Relaxed structures from a DFT study of these cases:
- the reaction O-H* + SiMe3(NEt2) → O-SiMe3* + HNEt2 (SiMe3(NEt2) = (diethylamino)trimethylsilane) on amorphous SiO2 with 4.1 OH per nm²
- (diethylamino)trimethylsilane adsorbed on amorphous SiO2 with 4.1 OH per nm²

They can include metastable forms and reference structures, such as a clean host or a free molecule. Learned potentials proposed many of the starting structures, and made any amorphous part.

A slab (C7H31NO60Si30), relaxed in r2SCAN+rVV10 with the first 34 atoms held:
129
Lattice="12.0481 0 0 -0.1842 12.0409 0 0 0 32.5" pbc="T T F"
H 6.495 8.504 6
H 1.397 2.37 6.221
H 5.891 4.253 6.189
H 11.44 11.547 6.236
O 0.269 11.59 6.618
O 0.771 2.226 6.933
O 8.161 3.645 7.092
H 10.634 4.226 7.212
Si 6.606 3.958 7.436
Si 6.571 8.685 7.449
Si 0.771 0.764 7.654
O 7.192 10.182 7.744
H 2.94 4.14 7.884
Si 9.444 3.98 8.027
O 5.941 2.668 8.148
O 7.549 7.546 8.092
O 5.076 8.57 8.086
O 2.237 0.405 8.21
O 6.488 5.182 8.481
O 9.145 0.083 8.704
O 11.695 0.874 8.784
O 9.067 5.368 8.81
O 3.884 10.753 8.875
O 9.703 2.679 8.951
Si 7.654 6.183 8.968
Si 7.948 10.878 9
Si 3.326 0.06 9.346
Si 10.2 1.178 9.301
Si 4.285 9.267 9.312
O 8.806 9.659 9.647
O 2.968 8.441 9.835
O 6.863 11.426 10.101
O 5.329 9.28 10.562
O 2.308 11.819 10.685
Si 3.015 4.291 9.33
O 3.024 5.888 9.452
O 4.473 1.161 9.661
Si 5.368 2.512 9.669
O 4.382 3.74 9.992
O 1.803 3.591 10.154
O 7.321 6.419 10.536
Si 2.854 7.016 10.563
O 6.537 2.622 10.801
O 10.351 1.095 10.903
O 1.401 6.779 11.248
Si 9.197 9.469 11.212
O 10.687 9.992 11.479
O 11.733 3.265 11.575
O 4.133 7.026 11.574
Si 1.301 3.311 11.672
O 9.001 7.958 11.716
Si 7.107 11.488 11.705
O 9.047 3.172 11.799
Si 10.455 2.349 11.934
Si 4.963 8.397 11.909
O 7.963 0.859 12.04
Si 7.607 2.433 12.009
Si 7.659 7.075 11.968
Si 2.01 0.283 12.14
O 8.178 10.357 12.102
O 1.959 1.919 12.227
O 0.332 11.791 12.369
O 6.406 7.985 12.496
O 1.704 4.583 12.632
Si 1.173 6.131 12.721
O 5.865 11.322 12.73
O 3.974 9.257 12.848
Si 11.424 10.574 12.792
O 7.952 6.033 13.161
O 11.719 6.157 13.329
O 0.233 9.323 13.347
O 2.764 11.622 13.266
O 10.723 1.8 13.424
O 7.098 2.761 13.51
O 1.971 7.194 13.674
O 10.342 11.206 13.842
Si 3.371 10.275 13.953
Si 1.171 8.46 14.351
Si 5.949 11.277 14.382
Si 10.267 0.655 14.473
H 7.998 10.371 14.474
Si 8.29 6.407 14.721
O 9.732 7.165 14.742
O 8.722 0.967 14.809
Si 7.351 1.864 14.867
H 1.922 3.486 14.924
Si 11.228 6.577 14.85
O 2.284 9.497 14.878
O 7.125 10.26 14.868
O 4.568 10.676 14.941
O 6.203 0.732 14.954
H 7.022 8.228 15.169
O 7.141 7.296 15.405
O 0.172 7.757 15.415
H 2.3 1.141 15.512
H 0.475 2.781 15.602
O 8.467 5.036 15.585
H 2.264 5.705 15.57
O 11.164 0.684 15.817
H 4.121 4.098 15.842
O 11.215 5.298 15.828
C 1.491 3.099 15.851
H 9.393 4.897 15.864
H 7.589 3.696 16.06
O 7.264 2.778 16.174
H 0.05 4.914 16.225
C 2.284 1.883 16.312
H 10.907 1.281 16.524
H 4.546 5.668 16.505
H 3.316 2.129 16.564
C 3.885 4.809 16.634
C 2.435 5.271 16.561
N 1.398 4.242 16.792
H 1.823 1.407 17.179
H 2.264 6.08 17.277
H 10.772 3.075 17.631
H 4.118 4.339 17.59
H 11.838 1.757 18.214
C 11.497 2.779 18.396
Si 0.878 3.987 18.463
H 11.577 6.076 18.452
C 0.272 5.627 19.114
H 2.666 2.421 19.245
H 1.078 6.348 19.256
H 10.968 2.773 19.351
C 2.211 3.345 19.604
H 3.007 4.082 19.735
H 11.851 5.476 20.09
H 1.787 3.149 20.593

A slab (C7H31NO60Si30), relaxed in r2SCAN+rVV10 with the first 34 atoms held:
129
Lattice="12.0481 0 0 -0.1842 12.0409 0 0 0 32.5" pbc="T T F"
H 6.495 8.504 6
H 1.397 2.37 6.221
H 5.891 4.253 6.189
H 11.44 11.547 6.236
O 0.269 11.59 6.618
O 0.771 2.226 6.933
O 8.161 3.645 7.092
H 10.634 4.226 7.212
Si 6.606 3.958 7.436
Si 6.571 8.685 7.449
Si 0.771 0.764 7.654
O 7.192 10.182 7.744
H 2.94 4.14 7.884
Si 9.444 3.98 8.027
O 5.941 2.668 8.148
O 7.549 7.546 8.092
O 5.076 8.57 8.086
O 2.237 0.405 8.21
O 6.488 5.182 8.481
O 9.145 0.083 8.704
O 11.695 0.874 8.784
O 9.067 5.368 8.81
O 3.884 10.753 8.875
O 9.703 2.679 8.951
Si 7.654 6.183 8.968
Si 7.948 10.878 9
Si 3.326 0.06 9.346
Si 10.2 1.178 9.301
Si 4.285 9.267 9.312
O 8.806 9.659 9.647
O 2.968 8.441 9.835
O 6.863 11.426 10.101
O 5.329 9.28 10.562
O 2.308 11.819 10.685
Si 3.015 4.292 9.329
O 3.025 5.889 9.45
O 4.473 1.161 9.661
Si 5.367 2.513 9.668
O 4.38 3.74 9.992
O 1.801 3.593 10.151
O 7.323 6.42 10.536
Si 2.854 7.016 10.562
O 6.537 2.624 10.798
O 10.351 1.098 10.904
O 1.402 6.778 11.248
Si 9.195 9.472 11.214
O 10.681 10.001 11.487
O 11.735 3.268 11.578
O 4.134 7.025 11.572
Si 1.304 3.312 11.67
O 9.001 7.961 11.718
Si 7.104 11.49 11.705
O 9.045 3.175 11.798
Si 10.454 2.353 11.934
Si 4.964 8.395 11.909
O 7.96 0.862 12.039
Si 7.605 2.435 12.007
Si 7.661 7.076 11.968
Si 2.009 0.283 12.139
O 8.175 10.359 12.104
O 1.962 1.919 12.222
O 0.33 11.796 12.37
O 6.406 7.983 12.497
O 1.713 4.582 12.631
Si 1.178 6.129 12.722
O 5.862 11.321 12.728
O 3.973 9.254 12.848
Si 11.421 10.582 12.799
O 7.957 6.031 13.159
O 11.725 6.145 13.334
O 2.762 11.619 13.265
O 10.72 1.806 13.424
O 0.229 9.329 13.35
O 7.087 2.766 13.505
O 1.969 7.198 13.673
O 10.348 11.218 13.858
Si 3.369 10.271 13.952
Si 1.168 8.461 14.349
Si 5.945 11.276 14.38
Si 10.258 0.67 14.479
H 7.996 10.377 14.477
Si 8.296 6.392 14.72
O 8.709 0.976 14.801
H 1.235 3.285 14.847
O 9.74 7.143 14.753
O 6.192 0.733 14.948
Si 7.335 1.868 14.863
Si 11.239 6.561 14.857
O 2.281 9.496 14.878
O 7.122 10.264 14.869
O 4.565 10.674 14.94
H 2.962 1.528 15.091
H 3.691 3.123 15.193
H 7.026 8.21 15.172
H 2.566 5.272 15.309
O 7.148 7.28 15.409
O 0.168 7.758 15.413
O 8.473 5.015 15.576
C 3.011 2.434 15.698
O 11.133 0.722 15.838
C 1.611 3.016 15.843
O 11.237 5.281 15.836
H 9.397 4.876 15.86
H 7.579 3.693 16.061
H 0.938 2.242 16.216
O 7.239 2.78 16.17
H 0.065 4.847 16.185
C 2.4 5.302 16.389
H 10.846 1.33 16.525
H 1.887 6.246 16.597
H 3.448 2.168 16.661
N 1.467 4.201 16.718
H 4.355 6.135 16.72
H 4.303 4.39 16.966
C 3.746 5.315 17.106
H 10.809 3.234 17.634
H 3.622 5.476 18.179
H 11.73 1.837 18.271
C 11.51 2.9 18.404
Si 1.034 3.922 18.407
H -0.045 6.143 18.572
H 2.491 1.99 18.942
C 0.705 5.599 19.151
H 1.6 6.22 19.207
C 2.311 2.972 19.385
H 11 2.995 19.365
H 3.269 3.489 19.451
H 0.322 5.486 20.168
H 1.949 2.806 20.404

A slab (C7H31NO60Si30), relaxed in r2SCAN+rVV10 with the first 34 atoms held:
129
Lattice="12.0481 0 0 -0.1842 12.0409 0 0 0 32.5" pbc="T T F"
H 6.495 8.504 6
H 1.397 2.37 6.221
H 5.891 4.253 6.189
H 11.44 11.547 6.236
O 0.269 11.59 6.618
O 0.771 2.226 6.933
O 8.161 3.645 7.092
H 10.634 4.226 7.212
Si 6.606 3.958 7.436
Si 6.571 8.685 7.449
Si 0.771 0.764 7.654
O 7.192 10.182 7.744
H 2.94 4.14 7.884
Si 9.444 3.98 8.027
O 5.941 2.668 8.148
O 7.549 7.546 8.092
O 5.076 8.57 8.086
O 2.237 0.405 8.21
O 6.488 5.182 8.481
O 9.145 0.083 8.704
O 11.695 0.874 8.784
O 9.067 5.368 8.81
O 3.884 10.753 8.875
O 9.703 2.679 8.951
Si 7.654 6.183 8.968
Si 7.948 10.878 9
Si 3.326 0.06 9.346
Si 10.2 1.178 9.301
Si 4.285 9.267 9.312
O 8.806 9.659 9.647
O 2.968 8.441 9.835
O 6.863 11.426 10.101
O 5.329 9.28 10.562
O 2.308 11.819 10.685
Si 3.014 4.296 9.329
O 3.012 5.892 9.452
O 4.472 1.164 9.661
Si 5.365 2.516 9.669
O 4.382 3.747 9.988
O 1.803 3.598 10.153
O 7.326 6.418 10.538
Si 2.854 7.018 10.568
O 6.531 2.627 10.806
O 10.357 1.1 10.903
Si 9.197 9.474 11.215
O 1.413 6.782 11.279
O 10.681 10.003 11.499
O 11.733 3.283 11.56
O 4.14 7.023 11.569
Si 1.302 3.312 11.669
O 9.003 7.962 11.717
Si 7.108 11.493 11.704
O 9.046 3.183 11.778
Si 10.456 2.366 11.918
Si 4.964 8.395 11.908
O 7.969 0.864 12.028
Si 7.612 2.437 12.004
Si 7.658 7.082 11.968
Si 2.015 0.282 12.141
O 8.178 10.362 12.104
O 1.95 1.914 12.207
O 0.342 11.779 12.387
O 6.409 7.997 12.492
O 1.709 4.57 12.644
Si 1.194 6.118 12.748
O 5.866 11.331 12.728
Si 11.428 10.571 12.814
O 3.973 9.248 12.851
O 7.94 6.058 13.18
O 2.786 11.622 13.252
O 10.726 1.827 13.409
O 11.736 6.129 13.361
O 0.222 9.303 13.359
O 7.13 2.757 13.516
O 1.977 7.18 13.712
Si 3.378 10.277 13.948
O 10.367 11.216 13.885
H 3.792 5.14 14.293
Si 1.18 8.458 14.362
Si 5.953 11.286 14.379
Si 10.301 0.695 14.471
H 8.02 10.439 14.484
H 2.923 2.693 14.663
H 5.196 6.138 14.686
Si 8.26 6.471 14.733
O 9.733 7.172 14.747
O 8.739 0.927 14.799
H 5.292 4.382 14.821
Si 7.384 1.851 14.867
Si 11.224 6.595 14.85
O 2.277 9.518 14.872
O 7.145 10.28 14.858
O 4.578 10.672 14.938
O 6.217 0.737 14.956
C 4.637 5.245 14.975
H 7.098 8.385 15.137
H 2.948 1.1 15.432
O 7.171 7.449 15.384
O 0.168 7.76 15.428
C 2.642 2.141 15.561
O 8.357 5.12 15.637
H 1.552 2.161 15.65
O 11.237 0.94 15.769
O 11.14 5.324 15.866
H 9.255 4.946 15.965
H 7.553 3.707 16.053
O 7.315 2.765 16.173
H 11.931 4.865 16.167
H 11.157 0.351 16.52
H 4.402 2.716 16.644
H 2.276 7.116 16.599
H 3.879 7.84 16.744
C 3.316 2.75 16.784
Si 4.071 5.382 16.754
N 2.902 4.129 17.035
C 3.243 7.022 17.093
H 0.964 3.54 17.537
H 6.326 5.967 17.601
H 3.118 2.13 17.668
H 1.296 5.268 17.712
H 6.007 4.248 17.844
C 1.723 4.27 17.865
C 5.558 5.243 17.884
H 3.08 7.172 18.163
H 5.274 5.439 18.921
C 1.966 4.083 19.363
H 2.415 3.11 19.569
H 2.646 4.851 19.734
H 1.031 4.15 19.925

A slab (C7H31NO60Si30), relaxed in r2SCAN+rVV10 with the first 34 atoms held:
129
Lattice="12.0481 0 0 -0.1842 12.0409 0 0 0 32.5" pbc="T T F"
H 6.495 8.504 6
H 1.397 2.37 6.221
H 5.891 4.253 6.189
H 11.44 11.547 6.236
O 0.269 11.59 6.618
O 0.771 2.226 6.933
O 8.161 3.645 7.092
H 10.634 4.226 7.212
Si 6.606 3.958 7.436
Si 6.571 8.685 7.449
Si 0.771 0.764 7.654
O 7.192 10.182 7.744
H 2.94 4.14 7.884
Si 9.444 3.98 8.027
O 5.941 2.668 8.148
O 7.549 7.546 8.092
O 5.076 8.57 8.086
O 2.237 0.405 8.21
O 6.488 5.182 8.481
O 9.145 0.083 8.704
O 11.695 0.874 8.784
O 9.067 5.368 8.81
O 3.884 10.753 8.875
O 9.703 2.679 8.951
Si 7.654 6.183 8.968
Si 7.948 10.878 9
Si 3.326 0.06 9.346
Si 10.2 1.178 9.301
Si 4.285 9.267 9.312
O 8.806 9.659 9.647
O 2.968 8.441 9.835
O 6.863 11.426 10.101
O 5.329 9.28 10.562
O 2.308 11.819 10.685
Si 3.016 4.293 9.327
O 3.03 5.889 9.449
O 4.474 1.16 9.66
Si 5.366 2.512 9.668
O 4.38 3.739 9.992
O 1.799 3.594 10.144
O 7.321 6.417 10.536
Si 2.854 7.016 10.561
O 6.537 2.622 10.798
O 10.353 1.098 10.904
O 1.402 6.776 11.245
Si 9.194 9.471 11.216
O 10.68 9.994 11.5
O 11.734 3.273 11.569
O 4.133 7.027 11.573
Si 1.303 3.31 11.663
O 8.998 7.959 11.713
Si 7.105 11.493 11.705
O 9.046 3.178 11.79
Si 10.456 2.357 11.928
Si 4.961 8.397 11.909
O 7.964 0.863 12.043
Si 7.608 2.437 12.005
Si 7.657 7.077 11.967
Si 2.009 0.278 12.142
O 8.173 10.359 12.104
O 1.955 1.912 12.203
O 0.335 11.776 12.382
O 6.405 7.99 12.493
O 1.716 4.577 12.624
Si 1.18 6.122 12.718
O 5.861 11.333 12.728
Si 11.416 10.573 12.817
O 3.976 9.257 12.851
O 7.947 6.045 13.169
O 11.728 6.135 13.33
O 2.765 11.62 13.268
O 10.724 1.814 13.419
O 0.201 9.314 13.392
O 7.097 2.773 13.504
O 1.971 7.193 13.667
O 10.342 11.224 13.867
Si 3.37 10.273 13.956
Si 1.169 8.445 14.362
Si 5.945 11.292 14.379
Si 10.272 0.681 14.48
H 8.003 10.407 14.47
Si 8.287 6.449 14.722
O 9.748 7.173 14.725
O 8.728 0.998 14.821
H 2.78 2.662 14.812
Si 11.23 6.548 14.848
Si 7.35 1.883 14.865
H 1.085 3.149 14.856
O 2.283 9.489 14.879
O 7.131 10.286 14.864
O 4.568 10.684 14.942
O 6.204 0.748 14.952
H 7.049 8.306 15.136
O 7.163 7.378 15.389
O 0.196 7.705 15.434
C 1.903 2.746 15.458
O 8.427 5.094 15.619
H 2.531 6.019 15.72
O 11.168 0.732 15.828
H 1.623 1.735 15.761
H 4.058 5.16 15.824
O 11.152 5.253 15.797
H 9.36 4.943 15.875
H 7.571 3.728 16.049
O 7.252 2.807 16.165
H 11.866 4.856 16.444
C 3.15 5.41 16.379
H 10.927 1.404 16.471
Si 2.301 3.844 16.908
H 10.261 3.178 17.021
H 3.452 6.032 17.224
H 4.262 2.534 17.568
N 0.727 4.309 17.623
H 0.406 2.248 17.795
H 0.957 6.374 17.805
C 3.375 2.889 18.102
C 10.552 3.206 18.074
C 0.018 3.168 18.242
C 0.665 5.539 18.446
H 2.865 2.008 18.498
H 10.112 4.111 18.496
H 10.092 2.355 18.582
H 11.665 5.715 18.708
H 3.72 3.489 18.945
H 0.264 3.103 19.308
H 2.582 5.495 19.465
C 1.52 5.54 19.705
H 1.345 6.459 20.267
H 1.286 4.703 20.365

A slab (C7H31NO60Si30), relaxed in r2SCAN+rVV10 with the first 34 atoms held:
129
Lattice="12.0481 0 0 -0.1842 12.0409 0 0 0 32.5" pbc="T T F"
H 6.495 8.504 6
H 1.397 2.37 6.221
H 5.891 4.253 6.189
H 11.44 11.547 6.236
O 0.269 11.59 6.618
O 0.771 2.226 6.933
O 8.161 3.645 7.092
H 10.634 4.226 7.212
Si 6.606 3.958 7.436
Si 6.571 8.685 7.449
Si 0.771 0.764 7.654
O 7.192 10.182 7.744
H 2.94 4.14 7.884
Si 9.444 3.98 8.027
O 5.941 2.668 8.148
O 7.549 7.546 8.092
O 5.076 8.57 8.086
O 2.237 0.405 8.21
O 6.488 5.182 8.481
O 9.145 0.083 8.704
O 11.695 0.874 8.784
O 9.067 5.368 8.81
O 3.884 10.753 8.875
O 9.703 2.679 8.951
Si 7.654 6.183 8.968
Si 7.948 10.878 9
Si 3.326 0.06 9.346
Si 10.2 1.178 9.301
Si 4.285 9.267 9.312
O 8.806 9.659 9.647
O 2.968 8.441 9.835
O 6.863 11.426 10.101
O 5.329 9.28 10.562
O 2.308 11.819 10.685
Si 3.017 4.296 9.331
O 3.007 5.892 9.467
O 4.471 1.166 9.662
Si 5.368 2.516 9.671
O 4.387 3.749 9.988
O 1.811 3.591 10.156
O 7.317 6.419 10.535
Si 2.849 7.023 10.578
O 6.53 2.626 10.814
O 10.359 1.093 10.9
Si 9.196 9.469 11.214
O 1.409 6.793 11.293
O 11.733 3.278 11.549
O 10.684 9.993 11.488
O 4.132 7.033 11.584
Si 1.3 3.314 11.669
O 8.999 7.956 11.712
Si 7.111 11.49 11.705
O 9.052 3.18 11.768
Si 10.459 2.36 11.912
Si 4.96 8.405 11.914
O 7.977 0.86 12.019
Si 7.621 2.432 12.003
Si 7.651 7.082 11.964
Si 2.015 0.286 12.141
O 8.181 10.359 12.105
O 1.951 1.919 12.223
O 0.344 11.776 12.367
O 6.407 8.003 12.491
O 1.688 4.574 12.648
O 5.872 11.333 12.733
Si 1.178 6.123 12.758
Si 11.441 10.56 12.797
O 3.97 9.264 12.854
O 7.925 6.049 13.169
O 0.242 9.292 13.328
O 2.778 11.639 13.267
O 10.735 1.818 13.4
O 11.714 6.151 13.36
O 7.169 2.743 13.525
O 1.972 7.169 13.733
O 10.395 11.2 13.88
H 4.306 3.719 14.006
Si 3.372 10.289 13.956
H 4.22 5.448 14.369
Si 1.175 8.458 14.363
Si 5.956 11.282 14.386
Si 10.33 0.678 14.463
H 8.01 10.403 14.506
Si 8.226 6.474 14.724
O 9.683 7.221 14.724
O 8.766 0.879 14.792
C 4.544 4.478 14.758
H 5.631 4.512 14.849
Si 11.172 6.633 14.838
Si 7.43 1.829 14.867
O 2.269 9.522 14.873
O 7.126 10.253 14.864
O 4.571 10.69 14.943
O 6.25 0.731 14.964
H 7.004 8.342 15.123
H 1.505 3.715 15.393
O 7.096 7.408 15.368
O 0.141 7.779 15.42
O 8.356 5.132 15.637
O 11.279 0.943 15.747
H 9.274 4.975 15.927
H 1.72 5.424 15.865
O 11.045 5.367 15.853
H 7.649 3.689 16.032
H 3.685 7.3 15.972
H 3.767 1.655 16.076
H 11.84 4.852 16.052
O 7.427 2.744 16.174
C 1.88 4.386 16.171
Si 3.724 4.109 16.405
H 11.126 0.451 16.555
C 4.01 2.334 16.897
C 3.974 7.554 16.995
H 5.053 7.716 16.993
H 1.349 4.195 17.109
H 5.05 2.147 17.168
H 3.488 8.495 17.263
H 6.107 4.256 17.631
N 4.224 5.156 17.682
H 3.384 2.073 17.754
H 2.497 6.302 17.939
H 6.153 5.97 17.97
C 3.583 6.435 17.957
C 5.593 5.048 18.182
H 3.825 6.736 18.982
C 5.658 4.723 19.67
H 5.178 3.764 19.868
H 6.695 4.669 20.009
H 5.152 5.483 20.268

A slab (C7H31NO60Si30), relaxed in r2SCAN+rVV10 with the first 34 atoms held:
129
Lattice="12.0481 0 0 -0.1842 12.0409 0 0 0 32.5" pbc="T T F"
H 6.495 8.504 6
H 1.397 2.37 6.221
H 5.891 4.253 6.189
H 11.44 11.547 6.236
O 0.269 11.59 6.618
O 0.771 2.226 6.933
O 8.161 3.645 7.092
H 10.634 4.226 7.212
Si 6.606 3.958 7.436
Si 6.571 8.685 7.449
Si 0.771 0.764 7.654
O 7.192 10.182 7.744
H 2.94 4.14 7.884
Si 9.444 3.98 8.027
O 5.941 2.668 8.148
O 7.549 7.546 8.092
O 5.076 8.57 8.086
O 2.237 0.405 8.21
O 6.488 5.182 8.481
O 9.145 0.083 8.704
O 11.695 0.874 8.784
O 9.067 5.368 8.81
O 3.884 10.753 8.875
O 9.703 2.679 8.951
Si 7.654 6.183 8.968
Si 7.948 10.878 9
Si 3.326 0.06 9.346
Si 10.2 1.178 9.301
Si 4.285 9.267 9.312
O 8.806 9.659 9.647
O 2.968 8.441 9.835
O 6.863 11.426 10.101
O 5.329 9.28 10.562
O 2.308 11.819 10.685
Si 3.01 4.289 9.329
O 2.996 5.884 9.466
O 4.472 1.164 9.663
Si 5.366 2.517 9.67
O 4.38 3.746 9.989
O 1.801 3.57 10.141
O 7.321 6.417 10.537
Si 2.847 7.021 10.571
O 6.532 2.635 10.808
O 10.36 1.096 10.902
Si 9.198 9.47 11.214
O 1.401 6.802 11.28
O 10.691 9.982 11.488
O 11.738 3.271 11.578
O 4.132 7.028 11.574
Si 1.307 3.303 11.663
O 8.998 7.959 11.715
Si 7.111 11.492 11.704
O 9.054 3.179 11.789
Si 10.459 2.353 11.927
Si 4.958 8.399 11.91
O 7.973 0.865 12.012
Si 7.615 2.436 12.004
Si 7.651 7.083 11.967
Si 2.014 0.277 12.143
O 8.185 10.364 12.103
O 1.958 1.911 12.22
O 0.338 11.776 12.372
O 6.405 8 12.49
O 1.724 4.577 12.612
Si 1.191 6.118 12.74
O 5.872 11.338 12.735
Si 11.444 10.55 12.798
O 3.97 9.258 12.851
O 7.932 6.06 13.18
O 0.26 9.295 13.335
O 2.767 11.621 13.272
O 10.727 1.799 13.416
O 11.734 6.114 13.357
O 7.135 2.743 13.519
O 1.981 7.161 13.717
O 10.382 11.18 13.874
Si 3.372 10.275 13.959
H 3.927 5.035 14.126
Si 1.187 8.443 14.365
Si 5.949 11.291 14.387
Si 10.293 0.651 14.462
H 5.595 4.603 14.487
H 8.011 10.44 14.501
H 3.47 2.803 14.671
H 5.044 6.273 14.687
Si 8.247 6.488 14.731
O 9.722 7.192 14.735
O 8.723 0.857 14.758
H 0.946 2.62 14.793
C 4.758 5.226 14.81
Si 11.205 6.596 14.838
Si 7.402 1.83 14.864
O 2.288 9.495 14.888
O 7.133 10.276 14.866
O 4.571 10.681 14.944
O 6.212 0.741 14.97
H 7.088 8.406 15.138
H 1.563 4.214 15.273
O 7.157 7.467 15.377
O 0.154 7.759 15.413
C 1.532 3.154 15.543
C 2.973 2.641 15.632
O 8.346 5.143 15.643
O 11.203 0.888 15.779
H 2.965 1.556 15.787
H 11.827 4.693 15.92
H 9.254 4.965 15.944
O 11.102 5.324 15.851
H 7.614 3.696 16.027
O 7.443 2.742 16.168
H 2.103 6.162 16.374
H 1.029 3.038 16.508
H 11.053 0.341 16.551
Si 4.275 4.913 16.589
N 3.735 3.269 16.696
H 3.372 7.187 17.035
C 2.956 6.174 17.054
H 4.335 0.653 17.318
H 6.237 6.067 17.527
H 6.364 4.327 17.826
C 5.675 5.171 17.8
H 5.589 1.696 17.982
C 3.629 2.597 17.986
C 4.55 1.387 18.098
H 2.574 5.997 18.063
H 2.588 2.291 18.174
H 3.876 3.309 18.78
H 5.289 5.324 18.811
H 4.43 0.895 19.066

A slab (C3H20O60Si30), relaxed in r2SCAN+rVV10 with the first 34 atoms held:
113
Lattice="12.0481 0 0 -0.1842 12.0409 0 0 0 32.5" pbc="T T F"
H 6.495 8.504 6
H 1.397 2.37 6.221
H 5.891 4.253 6.189
H 11.44 11.547 6.236
O 0.269 11.59 6.618
O 0.771 2.226 6.933
O 8.161 3.645 7.092
H 10.634 4.226 7.212
Si 6.606 3.958 7.436
Si 6.571 8.685 7.449
Si 0.771 0.764 7.654
O 7.192 10.182 7.744
H 2.94 4.14 7.884
Si 9.444 3.98 8.027
O 5.941 2.668 8.148
O 7.549 7.546 8.092
O 5.076 8.57 8.086
O 2.237 0.405 8.21
O 6.488 5.182 8.481
O 9.145 0.083 8.704
O 11.695 0.874 8.784
O 9.067 5.368 8.81
O 3.884 10.753 8.875
O 9.703 2.679 8.951
Si 7.654 6.183 8.968
Si 7.948 10.878 9
Si 3.326 0.06 9.346
Si 10.2 1.178 9.301
Si 4.285 9.267 9.312
O 8.806 9.659 9.647
O 2.968 8.441 9.835
O 6.863 11.426 10.101
O 5.329 9.28 10.562
O 2.308 11.819 10.685
Si 3.014 4.297 9.33
O 3.01 5.892 9.458
O 4.471 1.165 9.661
Si 5.362 2.517 9.669
O 4.386 3.751 9.987
O 1.811 3.587 10.154
O 7.314 6.423 10.531
Si 2.849 7.019 10.574
O 6.521 2.621 10.818
O 10.338 1.09 10.903
Si 9.201 9.469 11.214
O 1.409 6.782 11.279
O 11.73 3.27 11.54
O 10.687 9.989 11.502
O 4.138 7.027 11.573
Si 1.299 3.31 11.669
O 8.997 7.958 11.711
Si 7.107 11.484 11.703
O 9.039 3.181 11.755
Si 10.45 2.366 11.904
Si 4.96 8.399 11.911
Si 7.611 2.439 12.006
Si 7.652 7.08 11.962
Si 2.007 0.278 12.142
O 7.943 0.861 12.068
O 8.188 10.366 12.103
O 1.947 1.912 12.219
O 0.328 11.784 12.372
O 6.408 7.999 12.493
O 1.69 4.57 12.642
O 5.859 11.292 12.713
Si 1.172 6.12 12.751
Si 11.432 10.565 12.815
O 3.968 9.253 12.853
O 7.934 6.031 13.148
O 11.711 6.155 13.342
O 2.758 11.614 13.269
O 10.701 1.836 13.399
O 0.239 9.315 13.367
O 7.166 2.779 13.534
O 1.97 7.17 13.715
O 10.364 11.217 13.878
Si 3.359 10.266 13.96
Si 1.168 8.439 14.378
Si 5.95 11.25 14.36
Si 10.338 0.688 14.472
H 8.007 10.359 14.472
Si 8.262 6.412 14.712
O 9.702 7.172 14.732
Si 7.408 1.828 14.844
O 6.248 0.716 14.907
O 8.792 0.968 14.876
Si 11.198 6.575 14.857
O 2.283 9.487 14.891
O 7.131 10.25 14.862
O 4.567 10.68 14.938
H 7.02 8.254 15.163
O 7.118 7.317 15.387
O 0.148 7.745 15.426
O 8.504 5.069 15.577
H 7.859 4.346 15.681
O 11.32 0.79 15.752
O 11.24 5.295 15.843
H 10.349 4.93 15.976
H 11.516 1.663 16.099
O 7.299 2.786 16.131
H 7.017 0.135 17.796
H 9.66 1.646 17.793
Si 7.376 2.585 17.803
H 5.48 0.997 17.867
H 9.706 3.415 17.949
C 6.509 1 18.23
H 5.494 4.128 18.209
H 7.029 4.997 18.169
C 9.177 2.509 18.258
C 6.543 4.081 18.51
H 6.484 0.856 19.313
H 9.304 2.411 19.339
H 6.578 4.07 19.601
